Crystal record: Y2CuAl3 (P3m1)

The starting structure is a guess, made by putting other elements into another crystal's structure, and relaxing or resizing it with learned potentials.

PBEsol: plane-wave DFT, gave the structure
HSE06: hybrid DFT, relaxed for itself

Computing times, on virtual CPUs of a shared Intel Xeon server
Method | k-points | One run
PBEsol | 10×10×5 | 44 s on 1 CPU
r2SCAN | 10×10×5 | 51 s on 1 CPU
HSEsol | 8×8×4 | 2.9 min on 2 CPUs
HSE06 | 8×8×4 | 2.2 min on 2 CPUs
One run is the wall time to compute the 6-atom cell from scratch, at fixed geometry with those k-points, plus any analysis of its bands, orbitals and charges, which differs between methods.

The plasma energy is the unscreened one, from the bands' slopes on the Fermi surface, which was sampled on a fine grid of its own, and not on the k-mesh. It is not the plasmon's energy, which is shifted by transitions between bands. Among metals that have been measured, Drude fits to optical data mostly come within 10% of such values for simple and noble metals. They are up to about 40% lower for transition metals and their compounds, and lower still for strongly correlated ones. The mean over directions is a root mean square, and can be far from the value in any one direction: here the values in the basal plane and along c differ by a factor of up to 1.8. The resistivity is only the part that phonons cause in a perfect, ordered crystal, by the Boltzmann equation with harmonic phonons and no thermal expansion. In tests, half of 74 compounds measured 1.1 to 2 times r2SCAN's value, or 1.2 to 2.1 times PBEsol's, in part from their defects. A quarter measured more, carbides often several times as much, and a few about a third less than was computed. The mean over directions is the inverse of the mean conductivity, and is near a polycrystal's value. HSE06 tends to make a metal's bands too wide and its moments too large, so a GGA is often nearer to measurement.

Trigonal, P3m1 (No. 156), with a = 4.428 Å, c = 7.082 Å
Al 1b (1/3, 2/3, 0.776), 1c (2/3, 1/3, 0.251), 1c (2/3, 1/3, 0.707)
Cu 1b (1/3, 2/3, 0.201)
Y 1a (0, 0, 0.003), 1a (0, 0, 0.477)

Formation energy (eV/atom): PBEsol gives −0.450, HSE06 gives −0.517
Volume per atom (Å³): PBEsol gives 20.05, HSE06 gives 20.74
Resistivity from phonons at 300 K (mean over directions), in μΩ cm: PBEsol gives 40.3
Drude plasma energy (mean over directions), in eV: PBEsol gives 2.84

It has no band gap in PBEsol. It has none in HSEsol or HSE06 either.

At 0 K, PBEsol finds no imaginary vibration in a supercell of 192 atoms, though the machine-learned potential MACE-MPA-0 finds it unstable, with imaginary vibration in a supercell of 24 atoms (down to 35i cm⁻¹).